Relaxed structures: I4/mcm Ta2Ni(211) on Fm-3m Pd(100)

2 cells of Ta2Ni(211) on 10 of Pd(100), with [01-1] along [010]; the film is strained by −0.1% and −0.9% in the plane and +0.5% along its normal. The learned potential PET-MAD placed the film on the substrate, for up to three pairs of terminations. DFT then relaxed up to 6 Å on each side of the interface, with the rest of the substrate held and the rest of the film rigid, and the same atoms of each slab alone.

The interface (20 Ni, 60 Pd and 40 Ta atoms), relaxed in r2SCAN+rVV10:
120
Lattice="-5.5115 5.5115 0 -8.2673 -5.5115 0 0 0 35.84" pbc="T T F"
Pd -9.643 -4.133 6.521
Pd -6.888 -4.133 6.521
Pd -12.399 -1.377 6.521
Pd -9.643 -1.377 6.521
Pd -6.888 -1.377 6.521
Pd -4.132 -1.377 6.521
Pd -9.643 1.379 6.521
Pd -6.888 1.379 6.521
Pd -4.132 1.379 6.521
Pd -6.888 4.134 6.521
Pd -8.266 -2.756 8.441
Pd -5.511 -2.756 8.441
Pd -11.022 0 8.441
Pd -8.266 0 8.441
Pd -5.511 0 8.441
Pd -2.755 0 8.441
Pd 0.001 0 8.441
Pd -8.266 2.756 8.441
Pd -5.511 2.756 8.441
Pd -2.755 2.756 8.441
Pd -9.644 -4.133 10.372
Pd -6.888 -4.133 10.372
Pd -12.399 -1.377 10.372
Pd -9.644 -1.377 10.372
Pd -6.888 -1.377 10.372
Pd -4.132 -1.377 10.372
Pd -9.644 1.379 10.372
Pd -6.888 1.379 10.372
Pd -4.132 1.379 10.372
Pd -6.888 4.135 10.372
Pd -8.256 -2.776 12.298
Pd -5.506 -2.749 12.286
Pd -11.021 0.002 12.318
Pd -8.266 0.014 12.3
Pd -5.521 0.039 12.296
Pd -2.74 -0.001 12.295
Pd -8.237 2.75 12.315
Pd -2.762 2.744 12.3
Pd -5.514 2.76 12.31
Pd -5.494 5.495 12.324
Pd -9.611 -1.428 14.224
Pd -6.899 -1.337 14.221
Pd -4.148 -1.332 14.177
Pd -9.632 1.402 14.245
Pd -6.846 -4.104 14.285
Pd -1.372 1.347 14.253
Pd -4.16 1.392 14.29
Pd -6.873 4.104 14.3
Pd -4.113 4.101 14.275
Pd -6.847 1.355 14.361
Pd -5.512 -2.292 16.232
Pd -10.951 -0.09 16.154
Pd -8.283 -0.092 16.238
Pd -2.89 -0.036 16.185
Pd -8.367 2.746 16.222
Pd -8.218 -2.856 16.309
Pd -10.895 -2.818 16.33
Pd -13.726 0.02 16.259
Pd -5.453 2.819 16.344
Pd -5.604 0.269 17.183
Ta -7.008 4.289 18.016
Ta -11.252 1.516 18.057
Ta -12.136 -1.328 18.194
Ta -7.378 -1.456 18.302
Ta -3.348 1.314 18.342
Ta -7.888 1.39 18.311
Ta -8.412 -4.291 18.64
Ta -4.198 -1.608 18.578
Ni -9.725 -0.412 18.706
Ni -5.603 2.344 18.854
Ni -9.715 1.703 20.008
Ni -5.593 4.471 20.047
Ta -9.837 -2.503 20.236
Ta -5.66 0.191 20.244
Ta -6.575 -2.727 20.587
Ta -2.451 0.032 20.577
Ta -11.546 -0.032 20.683
Ta -7.416 2.737 20.733
Ta -8.293 -0.232 20.99
Ta -4.183 2.538 21.025
Ni -8.381 -4.484 21.233
Ni -4.237 -1.742 21.227
Ni -8.373 -2.407 22.431
Ni -4.232 0.341 22.436
Ta -9.803 1.599 22.647
Ta -5.672 4.367 22.674
Ta -10.675 -1.345 22.965
Ta -6.543 1.4 22.982
Ta -6.05 -1.408 23.091
Ta -1.913 1.355 23.086
Ta -6.925 -4.345 23.43
Ta -2.792 -1.589 23.43
Ni -8.364 -0.334 23.646
Ni -4.23 2.422 23.646
Ni -12.498 -0.997 24.824
Ni -8.364 1.759 24.824
Ta -8.434 -2.498 25.067
Ta -4.301 0.258 25.067
Ta -5.186 -2.68 25.376
Ta -1.052 0.076 25.376
Ta -10.158 -0.008 25.467
Ta -6.025 2.748 25.467
Ta -6.921 -0.193 25.821
Ta -2.787 2.563 25.821
Ni -6.989 -4.415 26.024
Ni -2.855 -1.659 26.024
Ni -7.026 -2.368 27.346
Ni -2.893 0.387 27.346
Ta -12.555 -1.086 27.38
Ta -8.421 1.67 27.38
Ta -8.848 -4.093 27.745
Ta -4.714 -1.338 27.745
Ta -9.288 -1.193 27.748
Ta -5.154 1.563 27.748
Ta -11.02 1.238 28.014
Ta -6.886 3.994 28.014
Ni -6.947 -0.217 28.429
Ni -2.814 2.538 28.429
Ni -11.116 -0.802 29.394
Ni -6.982 1.954 29.394

The strained slab of I4/mcm Ta2Ni(211) alone (20 Ni and 40 Ta atoms), relaxed in r2SCAN+rVV10:
60
Lattice="-5.5115 5.5115 0 -8.2673 -5.5115 0 0 0 25.6" pbc="T T F"
Ta -11.229 1.697 7.093
Ta -7.096 4.453 7.093
Ta -7.56 -1.482 7.434
Ta -11.973 -1.322 7.388
Ta -3.426 1.273 7.434
Ta -7.839 1.433 7.388
Ta -8.25 -4.335 7.723
Ta -4.117 -1.579 7.723
Ni -9.728 -0.286 7.784
Ni -5.595 2.469 7.784
Ni -9.699 1.752 9.081
Ni -5.565 4.508 9.081
Ta -9.783 -2.496 9.19
Ta -5.649 0.26 9.19
Ta -6.551 -2.673 9.636
Ta -2.418 0.083 9.636
Ta -11.514 0.004 9.768
Ta -7.38 2.76 9.767
Ta -8.268 -0.178 10.061
Ta -4.135 2.578 10.061
Ni -8.349 -4.442 10.291
Ni -4.215 -1.687 10.291
Ni -8.352 -2.366 11.478
Ni -4.218 0.39 11.478
Ta -9.777 1.644 11.711
Ta -5.644 4.4 11.711
Ta -10.64 -1.317 12.025
Ta -6.506 1.439 12.025
Ta -6.024 -1.361 12.144
Ta -1.89 1.395 12.144
Ta -6.902 -4.301 12.482
Ta -2.769 -1.545 12.482
Ni -8.34 -0.29 12.698
Ni -4.207 2.466 12.698
Ni -12.475 -0.953 13.876
Ni -8.341 1.803 13.876
Ta -8.411 -2.454 14.119
Ta -4.278 0.302 14.119
Ta -5.163 -2.635 14.428
Ta -1.029 0.12 14.428
Ta -10.135 0.036 14.519
Ta -6.001 2.792 14.519
Ta -6.898 -0.149 14.873
Ta -2.764 2.607 14.873
Ni -6.966 -4.371 15.077
Ni -2.832 -1.615 15.077
Ni -7.003 -2.324 16.398
Ta -12.532 -1.042 16.432
Ni -2.87 0.431 16.398
Ta -8.398 1.714 16.432
Ta -8.825 -4.049 16.797
Ta -4.691 -1.294 16.797
Ta -9.264 -1.149 16.8
Ta -5.131 1.607 16.8
Ta -10.997 1.282 17.067
Ta -6.863 4.038 17.067
Ni -6.924 -0.173 17.481
Ni -2.79 2.583 17.481
Ni -11.093 -0.758 18.446
Ni -6.959 1.998 18.446

The interface (20 Ni, 60 Pd and 40 Ta atoms), relaxed in r2SCAN+rVV10:
120
Lattice="-5.5115 5.5115 0 -8.2673 -5.5115 0 0 0 35.84" pbc="T T F"
Pd -9.643 -4.133 6.896
Pd -6.888 -4.133 6.896
Pd -12.399 -1.377 6.896
Pd -9.643 -1.377 6.896
Pd -6.888 -1.377 6.896
Pd -4.132 -1.377 6.896
Pd -9.643 1.379 6.896
Pd -6.888 1.379 6.896
Pd -4.132 1.379 6.896
Pd -6.888 4.134 6.896
Pd -8.266 -2.756 8.816
Pd -5.511 -2.756 8.816
Pd -11.022 0 8.816
Pd -8.266 0 8.816
Pd -5.511 0 8.816
Pd -2.755 0 8.816
Pd 0.001 0 8.816
Pd -8.266 2.756 8.816
Pd -5.511 2.756 8.816
Pd -2.755 2.756 8.816
Pd -9.644 -4.133 10.748
Pd -6.888 -4.133 10.748
Pd -12.399 -1.377 10.748
Pd -9.644 -1.377 10.748
Pd -6.888 -1.377 10.748
Pd -4.132 -1.377 10.748
Pd -9.644 1.379 10.748
Pd -6.888 1.379 10.748
Pd -4.132 1.379 10.748
Pd -6.888 4.135 10.748
Pd -8.279 -5.483 12.658
Pd -5.518 -2.758 12.701
Pd -10.99 -2.75 12.655
Pd -8.241 -2.735 12.691
Pd -11.019 0.027 12.688
Pd -8.262 -0.004 12.704
Pd -5.526 -0.031 12.69
Pd -2.748 -0.023 12.671
Pd -8.281 2.74 12.703
Pd -5.539 2.74 12.662
Pd -4.082 1.359 14.537
Pd -4.188 4.137 14.509
Pd -9.612 -1.373 14.638
Pd -6.888 4.148 14.648
Pd -9.591 -4.126 14.662
Pd -6.933 -4.085 14.677
Pd -4.166 -1.41 14.662
Pd -6.89 1.335 14.655
Pd -9.655 1.382 14.689
Pd -6.889 -1.399 14.759
Pd -11.258 -0.089 16.418
Pd -10.995 -2.689 16.541
Pd -5.331 2.667 16.463
Pd -2.791 0.02 16.555
Pd -8.217 2.742 16.629
Pd -5.459 0.045 16.654
Pd -8.275 -2.738 16.813
Pd -8.329 -0.037 16.78
Pd -5.427 -2.806 16.875
Pd -0.138 -0.017 16.903
Ni -6.448 3.375 18.34
Ni -10.277 0.594 18.375
Ta -6.44 -1.073 18.648
Ta -2.116 1.614 18.607
Ta -12.199 -1.345 18.709
Ta -7.131 -3.987 18.795
Ta -3.194 -1.141 18.804
Ta -8.011 1.503 18.906
Ta -4.893 1.35 19.095
Ta -9.102 -1.449 19.156
Ni -4.841 -2.911 19.447
Ni -0.689 -0.191 19.447
Ni -8.986 -3.609 20.642
Ni -4.906 -0.831 20.636
Ta -10.463 0.413 20.912
Ta -6.322 3.162 20.891
Ta -3.109 2.987 21.127
Ta -7.235 0.242 21.197
Ta -6.707 -2.607 21.3
Ta -2.564 0.162 21.294
Ta -13.083 -0.031 21.621
Ta -8.969 2.749 21.638
Ni -9.042 -1.529 21.813
Ni -4.891 1.235 21.8
Ni -4.88 3.299 23.042
Ni -9.022 0.545 23.055
Ta -9.083 -3.696 23.262
Ta -4.956 -0.925 23.26
Ta -11.342 1.623 23.59
Ta -7.208 4.378 23.59
Ta -10.84 -1.203 23.702
Ta -6.707 1.553 23.702
Ta -7.583 -1.385 24.033
Ta -3.449 1.371 24.033
Ni -13.146 -0.129 24.234
Ni -9.013 2.627 24.234
Ni -7.639 -3.551 25.426
Ni -3.506 -0.795 25.426
Ta -9.1 0.46 25.665
Ta -4.966 3.216 25.665
Ta -9.973 -2.471 25.988
Ta -5.839 0.284 25.988
Ta -5.304 -2.554 26.061
Ta -1.17 0.202 26.061
Ta -11.724 0.004 26.44
Ta -7.59 2.76 26.44
Ni -7.637 -1.447 26.613
Ni -3.504 1.309 26.613
Ta -7.672 -3.609 27.959
Ta -3.538 -0.853 27.959
Ni -7.69 0.58 27.951
Ni -3.556 3.335 27.951
Ta -9.5 -1.157 28.345
Ta -5.366 1.599 28.345
Ta -9.976 1.739 28.28
Ta -5.843 4.495 28.28
Ta -6.136 -1.329 28.619
Ta -2.002 1.427 28.619
Ni -11.765 0.037 29
Ni -7.632 2.792 29

The strained slab of I4/mcm Ta2Ni(211) alone (20 Ni and 40 Ta atoms), relaxed in r2SCAN+rVV10:
60
Lattice="-5.5115 5.5115 0 -8.2673 -5.5115 0 0 0 24" pbc="T T F"
Ni -10.458 0.448 6.642
Ni -6.324 3.204 6.642
Ta -6.414 -0.923 6.994
Ta -2.281 1.833 6.994
Ta -7.18 -3.907 7.233
Ta -12.238 -1.296 7.229
Ta -3.047 -1.151 7.233
Ta -8.105 1.46 7.229
Ni -4.866 -2.882 7.625
Ta -8.989 -1.441 7.603
Ni -0.732 -0.126 7.625
Ta -4.856 1.315 7.603
Ni -9.033 -3.598 8.994
Ni -4.899 -0.842 8.994
Ta -10.477 0.443 9.169
Ta -6.343 3.199 9.169
Ta -7.25 0.262 9.544
Ta -3.116 3.018 9.544
Ta -6.702 -2.588 9.648
Ta -2.568 0.168 9.648
Ta -13.108 -0.01 9.956
Ta -8.974 2.746 9.956
Ni -9.043 -1.51 10.195
Ni -4.909 1.246 10.195
Ni -9.047 0.568 11.388
Ni -4.913 3.324 11.388
Ta -9.088 -3.677 11.612
Ta -4.954 -0.921 11.612
Ta -5.841 -3.868 11.94
Ta -1.707 -1.112 11.94
Ta -10.851 -1.182 12.052
Ta -6.717 1.573 12.052
Ta -7.593 -1.365 12.382
Ta -3.46 1.391 12.382
Ni -13.157 -0.108 12.584
Ni -9.023 2.648 12.584
Ni -7.65 -3.53 13.776
Ni -3.516 -0.774 13.776
Ta -9.111 0.481 14.014
Ta -4.977 3.237 14.014
Ta -9.983 -2.451 14.338
Ta -5.85 0.305 14.338
Ta -5.314 -2.533 14.411
Ta -1.181 0.223 14.411
Ta -11.735 0.025 14.79
Ta -7.601 2.781 14.79
Ni -7.648 -1.426 14.963
Ni -3.514 1.33 14.963
Ta -7.682 -3.588 16.308
Ta -3.549 -0.833 16.308
Ni -7.7 0.6 16.301
Ni -3.567 3.356 16.301
Ta -9.987 1.76 16.63
Ta -5.853 4.516 16.63
Ta -9.51 -1.136 16.695
Ta -5.376 1.62 16.695
Ta -6.146 -1.308 16.969
Ta -2.013 1.448 16.969
Ni -11.776 0.057 17.35
Ni -7.642 2.813 17.35

The interface (20 Ni, 60 Pd and 40 Ta atoms), relaxed in r2SCAN+rVV10:
120
Lattice="-5.5115 5.5115 0 -8.2673 -5.5115 0 0 0 35.84" pbc="T T F"
Pd -9.643 -4.133 6.984
Pd -6.888 -4.133 6.984
Pd -12.399 -1.377 6.984
Pd -9.643 -1.377 6.984
Pd -6.888 -1.377 6.984
Pd -4.132 -1.377 6.984
Pd -9.643 1.379 6.984
Pd -6.888 1.379 6.984
Pd -4.132 1.379 6.984
Pd -6.888 4.134 6.984
Pd -8.266 -2.756 8.903
Pd -5.511 -2.756 8.903
Pd -11.022 0 8.903
Pd -8.266 0 8.903
Pd -5.511 0 8.903
Pd -2.755 0 8.903
Pd 0.001 0 8.903
Pd -8.266 2.756 8.903
Pd -5.511 2.756 8.903
Pd -2.755 2.756 8.903
Pd -9.644 -4.133 10.835
Pd -6.888 -4.133 10.835
Pd -12.399 -1.377 10.835
Pd -9.644 -1.377 10.835
Pd -6.888 -1.377 10.835
Pd -4.132 -1.377 10.835
Pd -9.644 1.379 10.835
Pd -6.888 1.379 10.835
Pd -4.132 1.379 10.835
Pd -6.888 4.135 10.835
Pd -8.21 -0.048 12.725
Pd -8.273 2.825 12.719
Pd -10.994 -2.754 12.776
Pd -8.308 -2.787 12.764
Pd -5.514 -2.777 12.8
Pd -11.03 -0.04 12.77
Pd -5.503 0.031 12.833
Pd -2.723 0.021 12.815
Pd -0.064 -0.022 12.778
Pd -5.506 2.806 12.77
Pd -7.038 -4.244 14.641
Pd -9.474 1.169 14.573
Pd -6.977 -1.464 14.687
Pd -4.049 -1.37 14.727
Pd -4.051 1.483 14.668
Pd -6.989 1.749 14.693
Pd -4.15 4.145 14.744
Pd -9.633 -1.456 14.856
Pd -9.657 -4.077 14.977
Pd -6.875 4.341 15.097
Pd -5.69 0.238 16.132
Pd -5.382 -3.164 16.173
Pd -3.11 2.849 16.819
Pd -13.242 -0.056 16.962
Pd -10.618 -0.121 16.986
Pd -8.438 2.848 17.003
Pd -7.721 -2.645 17.065
Pd -3.242 -0.008 17.06
Pd -8.086 0.111 17.108
Pd -5.733 2.817 17.163
Ni -9.575 -4.15 17.476
Ni -5.304 -1.431 17.721
Ni -9.615 -2.033 18.562
Ni -5.376 0.691 18.558
Ta -1.322 -0.877 18.748
Ta -5.492 -3.651 18.78
Ta -11.925 -0.987 19.087
Ta -7.654 1.74 19.175
Ta -3.095 1.664 19.239
Ta -7.226 -1.128 19.275
Ta -8.147 -3.988 19.57
Ta -3.93 -1.265 19.674
Ni -9.525 0.018 19.652
Ni -5.371 2.752 19.744
Ni -9.542 2.061 20.933
Ni -5.428 4.837 20.936
Ta -9.607 -2.152 21.182
Ta -5.468 0.575 21.206
Ta -6.365 -2.371 21.539
Ta -2.232 0.415 21.521
Ta -11.35 0.313 21.586
Ta -7.203 3.09 21.623
Ta -8.105 0.148 21.946
Ta -3.978 2.915 21.964
Ni -8.171 -4.12 22.168
Ni -4.032 -1.375 22.199
Ni -8.165 -2.041 23.384
Ni -4.031 0.715 23.384
Ta -9.606 1.969 23.603
Ta -5.472 4.725 23.603
Ta -10.481 -0.964 23.928
Ta -6.347 1.792 23.928
Ta -9.979 -3.79 24.04
Ta -5.846 -1.034 24.04
Ta -6.718 -3.956 24.336
Ta -2.584 -1.2 24.336
Ni -8.143 0.042 24.585
Ni -4.009 2.798 24.585
Ni -12.287 -0.622 25.763
Ni -8.153 2.134 25.763
Ta -8.242 -2.126 25.988
Ta -4.108 0.63 25.988
Ta -4.973 -2.301 26.311
Ta -0.839 0.455 26.311
Ta -9.953 0.377 26.394
Ta -5.819 3.133 26.394
Ta -10.859 -2.552 26.848
Ta -6.726 0.204 26.848
Ni -6.784 -4.044 26.925
Ni -2.65 -1.288 26.925
Ni -6.828 -2.006 28.247
Ni -2.694 0.75 28.247
Ta -12.335 -0.679 28.302
Ta -8.202 2.077 28.302
Ta -8.683 -3.723 28.641
Ta -4.549 -0.967 28.641
Ta -9.05 -0.809 28.577
Ta -4.916 1.946 28.577
Ta -10.791 1.591 28.927
Ta -6.657 4.347 28.927

The strained slab of I4/mcm Ta2Ni(211) alone (20 Ni and 40 Ta atoms), relaxed in r2SCAN+rVV10:
60
Lattice="-5.5115 5.5115 0 -8.2673 -5.5115 0 0 0 25.6" pbc="T T F"
Ni -9.514 -4.254 7.071
Ni -5.381 -1.498 7.071
Ni -9.583 -2.093 8.096
Ni -5.449 0.663 8.096
Ta -5.525 -3.561 8.497
Ta -1.391 -0.805 8.497
Ta -7.225 -1.113 8.737
Ta -11.82 -0.997 8.732
Ta -3.091 1.643 8.737
Ta -7.686 1.759 8.732
Ta -8.132 -4.011 9.093
Ta -3.998 -1.255 9.092
Ni -9.503 0.04 9.137
Ni -5.369 2.796 9.137
Ni -9.544 2.09 10.499
Ni -5.41 4.846 10.499
Ta -9.601 -2.132 10.702
Ta -5.467 0.624 10.702
Ta -6.374 -2.323 11.047
Ta -2.241 0.432 11.047
Ta -11.351 0.34 11.14
Ta -7.217 3.096 11.14
Ta -8.102 0.172 11.463
Ta -3.969 2.928 11.463
Ni -8.183 -4.09 11.697
Ni -4.049 -1.334 11.697
Ni -8.171 -2.011 12.902
Ni -4.038 0.745 12.902
Ta -9.613 2 13.121
Ta -5.479 4.755 13.121
Ta -10.488 -0.933 13.446
Ta -6.354 1.822 13.446
Ta -9.986 -3.759 13.558
Ta -5.852 -1.003 13.558
Ta -6.724 -3.926 13.854
Ta -2.591 -1.17 13.854
Ni -8.15 0.073 14.103
Ni -4.016 2.828 14.103
Ni -12.293 -0.591 15.281
Ni -8.16 2.164 15.281
Ta -8.248 -2.095 15.506
Ta -4.115 0.66 15.506
Ta -4.979 -2.271 15.829
Ta -0.846 0.485 15.829
Ta -9.959 0.408 15.912
Ta -5.826 3.163 15.912
Ni -6.79 -4.013 16.444
Ta -10.866 -2.522 16.366
Ni -2.656 -1.258 16.444
Ta -6.732 0.234 16.366
Ni -6.834 -1.976 17.765
Ta -12.342 -0.648 17.82
Ni -2.701 0.78 17.765
Ta -8.208 2.107 17.82
Ta -9.057 -0.779 18.095
Ta -4.923 1.977 18.095
Ta -8.69 -3.692 18.159
Ta -4.556 -0.937 18.159
Ta -10.797 1.622 18.445
Ta -6.663 4.377 18.445
